Relaxed crystal structures

Ti10O9 (C2/m), relaxed in r2SCAN:
{"group": "C2/m", "cell": {"a": 9.382, "b": 4.166, "c": 10.657, "beta": 106.19}, "sites": [["Ti", "4i", 0.1778, 0, 0.2665], ["Ti", "4i", 0.8789, 0, 0.3563], ["Ti", "4i", 0.4703, 0, 0.1776], ["Ti", "4i", 0.7226, 0, 0.0957], ["Ti", "4i", 0.6439, 0, 0.4495], ["O", "2b", 0, 0.5, 0], ["O", "4i", 0.2357, 0, 0.0906], ["O", "4i", 0.9509, 0, 0.1854], ["O", "4i", 0.412, 0, 0.3622], ["O", "4i", 0.1195, 0, 0.4472]]}

TiO (Pmmn), relaxed in r2SCAN:
{"group": "Pmmn", "origin": 2, "cell": {"a": 4.129, "b": 8.878, "c": 5.833}, "sites": [["Ti", "2a", 0.25, 0.25, 0.6211], ["Ti", "4e", 0.25, 0.5943, 0.1345], ["Ti", "4e", 0.25, 0.6028, 0.6222], ["O", "4e", 0.25, 0.4248, 0.3831], ["O", "4e", 0.25, 0.4256, 0.8679], ["O", "2b", 0.25, 0.75, 0.8812]]}

TiO (R-3), relaxed in r2SCAN:
{"group": "R-3", "cell": {"a": 7.851, "c": 7.165}, "sites": [["Ti", "18f", -0.0539, -0.224, 0.3373], ["O", "18f", -0.0511, -0.249, -0.1695]]}

TiO (F-43m), relaxed in r2SCAN:
{"group": "F-43m", "cell": {"a": 8.357}, "sites": [["Ti", "24f", 0.2327, 0, 0], ["Ti", "4c", 0.25, 0.25, 0.25], ["O", "24g", 0.002, 0.25, 0.25], ["O", "4b", 0.5, 0.5, 0.5]]}

TiO (C2/m), relaxed in r2SCAN:
{"group": "C2/m", "cell": {"a": 14.814, "b": 4.113, "c": 5.836, "beta": 102.03}, "sites": [["Ti", "2a", 0, 0, 0], ["Ti", "2c", 0, 0, 0.5], ["Ti", "4i", 0.1863, 0, 0.5914], ["Ti", "4i", 0.1954, 0, 0.0993], ["Ti", "4i", 0.4058, 0, 0.7019], ["O", "4i", 0.0977, 0, 0.8014], ["O", "4i", 0.2958, 0, 0.8894], ["O", "4i", 0.2957, 0, 0.4096], ["O", "2b", 0, 0.5, 0], ["O", "2d", 0, 0.5, 0.5]]}
